Relaxed surfaces of YIn5Sn2Au4 (P-42m)

Miller indices refer to the conventional cell with roughly a = 6.6 Å, c = 6.6 Å. A slab's termination, or an adsorbate's site, needn't be the most stable one. Unless it was free, the lattice is the bulk crystal's, which may come from another functional.

A (111) slab (12 Au, 15 In, 6 Sn and 3 Y atoms), relaxed in RPBE with the first 20 atoms held:
36
Lattice="9.5755 0 0 4.7878 8.3993 0 0 0 25.1344" pbc="T T F"
In 2.4 1.678 6.275
In 7.176 1.678 6.275
In 4.788 5.784 6.31
Y 9.576 5.894 6.675
Au 9.576 0.236 7.42
Au 4.788 0.322 7.408
Au 7.171 4.432 7.411
Au 11.98 4.432 7.411
In 9.576 2.983 8.316
Sn 7.147 7.254 8.348
Sn 12.004 7.254 8.348
In 4.788 3.04 8.364
In 4.788 0.212 10.334
Y 9.576 0.212 10.334
In 7.182 4.412 10.334
In 11.969 4.412 10.334
Au 4.788 2.992 11.315
Au 9.576 2.996 11.32
Au 7.185 7.194 11.317
Au 11.966 7.194 11.317
Sn 2.397 1.568 12.319
Sn 7.178 1.568 12.319
In 4.788 5.763 12.3
In 9.576 5.798 12.405
Y 4.788 2.963 14.301
In 9.576 3.047 14.306
In 7.161 7.141 14.322
In 11.99 7.141 14.322
Au 2.349 1.6 15.241
Au 7.227 1.6 15.241
Au 4.788 5.716 15.235
Au 9.576 5.765 15.375
In 4.788 0.134 16.163
In 9.576 0.173 16.283
Sn 7.197 4.395 16.254
Sn 11.954 4.395 16.254

A (111) slab with H added as an adsorbate (12 Au, 1 H, 15 In, 6 Sn and 3 Y atoms), relaxed in RPBE with the first 20 atoms held:
37
Lattice="9.5755 0 0 4.7878 8.3993 0 0 0 25.1344" pbc="T T F"
In 2.4 1.678 6.275
In 7.176 1.678 6.275
In 4.788 5.784 6.31
Y 9.576 5.894 6.675
Au 9.576 0.236 7.42
Au 4.788 0.322 7.408
Au 7.171 4.432 7.411
Au 11.98 4.432 7.411
In 9.576 2.983 8.316
Sn 7.147 7.254 8.348
Sn 12.004 7.254 8.348
In 4.788 3.04 8.364
In 4.788 0.212 10.334
Y 9.576 0.212 10.334
In 7.182 4.412 10.334
In 11.969 4.412 10.334
Au 4.788 2.992 11.315
Au 9.576 2.996 11.32
Au 7.185 7.194 11.317
Au 11.966 7.194 11.317
Sn 2.397 1.577 12.307
Sn 7.157 1.58 12.318
In 4.798 5.772 12.309
In 9.586 5.786 12.366
Y 4.76 2.972 14.306
In 9.587 2.977 14.32
In 7.22 7.117 14.305
In 12.02 7.16 14.343
Au 2.368 1.489 15.248
Au 7.193 1.608 15.254
Au 4.854 5.749 15.262
Au 9.633 5.72 15.304
In 4.822 0.091 16.157
Sn 12.018 4.325 16.157
Sn 7.235 4.386 16.187
In 9.572 0.144 16.315
H 11.859 4.404 17.909

A (111) slab with H added as an adsorbate (12 Au, 1 H, 15 In, 6 Sn and 3 Y atoms), relaxed in RPBE with the first 20 atoms held:
37
Lattice="9.5755 0 0 4.7878 8.3993 0 0 0 25.1344" pbc="T T F"
In 2.4 1.678 6.275
In 7.176 1.678 6.275
In 4.788 5.784 6.31
Y 9.576 5.894 6.675
Au 9.576 0.236 7.42
Au 4.788 0.322 7.408
Au 7.171 4.432 7.411
Au 11.98 4.432 7.411
In 9.576 2.983 8.316
Sn 7.147 7.254 8.348
Sn 12.004 7.254 8.348
In 4.788 3.04 8.364
In 4.788 0.212 10.334
Y 9.576 0.212 10.334
In 7.182 4.412 10.334
In 11.969 4.412 10.334
Au 4.788 2.992 11.315
Au 9.576 2.996 11.32
Au 7.185 7.194 11.317
Au 11.966 7.194 11.317
Sn 2.397 1.572 12.293
Sn 7.179 1.572 12.293
In 4.788 5.77 12.371
In 9.576 5.818 12.382
In 9.576 3.082 14.233
Y 4.788 2.925 14.279
In 7.162 7.13 14.331
In 11.989 7.13 14.331
Au 2.333 1.548 15.214
Au 7.243 1.548 15.214
Au 4.788 5.654 15.333
Au 9.576 5.76 15.385
In 4.788 0.116 16.152
Sn 7.233 4.304 16.186
Sn 11.918 4.304 16.186
In 9.576 0.331 16.365
H 4.788 6.738 16.761

A (111) slab with H added as an adsorbate (12 Au, 1 H, 15 In, 6 Sn and 3 Y atoms), relaxed in RPBE with the first 20 atoms held:
37
Lattice="9.5755 0 0 4.7878 8.3993 0 0 0 25.1344" pbc="T T F"
In 9.576 0.169 6.368
Sn 7.203 4.406 6.397
Sn 11.948 4.406 6.397
In 4.788 0.132 6.491
Au 9.576 5.77 7.321
Au 2.347 1.602 7.409
Au 7.229 1.602 7.409
Au 4.788 5.721 7.407
Y 4.788 2.967 8.338
In 9.576 3.051 8.337
In 7.17 7.142 8.331
In 11.981 7.142 8.331
Sn 2.394 1.576 10.334
Sn 7.182 1.576 10.334
In 4.788 5.776 10.334
In 9.576 5.776 10.334
Au 4.788 2.992 11.32
Au 9.576 2.996 11.314
Au 7.185 7.194 11.317
Au 11.966 7.194 11.317
In 4.793 0.236 12.292
Y 9.572 0.215 12.348
In 7.164 4.394 12.253
In 11.988 4.395 12.399
Sn 7.212 7.222 14.215
In 4.779 3.047 14.329
In 9.66 2.984 14.309
Sn 12.049 7.196 14.293
Au 4.871 0.285 15.187
Au 7.243 4.379 15.155
Au 9.624 0.221 15.253
Au 12.062 4.381 15.413
Y 9.59 5.882 16.019
In 2.461 1.501 16.34
In 7.25 1.645 16.322
In 4.95 5.834 16.292
H 11.274 4.823 16.972

A (111) slab with CO added as an adsorbate (12 Au, 1 C, 15 In, 1 O, 6 Sn and 3 Y atoms), relaxed in RPBE with the first 20 atoms held:
38
Lattice="9.5755 0 0 4.7878 8.3993 0 0 0 25.1344" pbc="T T F"
In 9.576 0.169 6.368
Sn 7.203 4.406 6.397
Sn 11.948 4.406 6.397
In 4.788 0.132 6.491
Au 9.576 5.77 7.321
Au 2.347 1.602 7.409
Au 7.229 1.602 7.409
Au 4.788 5.721 7.407
Y 4.788 2.967 8.338
In 9.576 3.051 8.337
In 7.17 7.142 8.331
In 11.981 7.142 8.331
Sn 2.394 1.576 10.334
Sn 7.182 1.576 10.334
In 4.788 5.776 10.334
In 9.576 5.776 10.334
Au 4.788 2.992 11.32
Au 9.576 2.996 11.314
Au 7.185 7.194 11.317
Au 11.966 7.194 11.317
In 4.787 0.233 12.296
In 7.172 4.402 12.289
In 11.978 4.403 12.268
Y 9.576 0.215 12.367
In 9.566 3.003 14.343
In 4.785 3.066 14.283
Sn 7.144 7.238 14.293
Sn 11.998 7.251 14.289
Au 4.779 0.339 15.196
Au 7.171 4.426 15.226
Au 11.962 4.435 15.192
Au 9.574 0.246 15.276
Y 9.562 5.911 16.018
In 2.386 1.673 16.316
In 7.174 1.654 16.328
In 4.777 5.802 16.297
C 9.103 4.869 18.27
O 8.896 4.373 19.288

A (111) slab (12 Au, 15 In, 6 Sn and 3 Y atoms), relaxed in RPBE with the first 20 atoms held:
36
Lattice="9.5755 0 0 4.7878 8.3993 0 0 0 25.1344" pbc="T T F"
In 9.576 0.169 6.368
Sn 7.203 4.406 6.397
Sn 11.948 4.406 6.397
In 4.788 0.132 6.491
Au 9.576 5.77 7.321
Au 2.347 1.602 7.409
Au 7.229 1.602 7.409
Au 4.788 5.721 7.407
Y 4.788 2.967 8.338
In 9.576 3.051 8.337
In 7.17 7.142 8.331
In 11.981 7.142 8.331
Sn 2.394 1.576 10.334
Sn 7.182 1.576 10.334
In 4.788 5.776 10.334
In 9.576 5.776 10.334
Au 4.788 2.992 11.32
Au 9.576 2.996 11.314
Au 7.185 7.194 11.317
Au 11.966 7.194 11.317
In 4.788 0.234 12.299
In 7.172 4.4 12.272
In 11.98 4.401 12.273
Y 9.576 0.212 12.374
In 4.787 3.046 14.284
In 9.572 2.991 14.326
Sn 7.147 7.239 14.292
Sn 12.001 7.239 14.293
Au 4.786 0.312 15.219
Au 7.176 4.426 15.208
Au 11.972 4.424 15.209
Au 9.574 0.238 15.287
Y 9.573 5.891 15.963
In 2.392 1.668 16.332
In 7.18 1.667 16.333
In 4.784 5.788 16.319
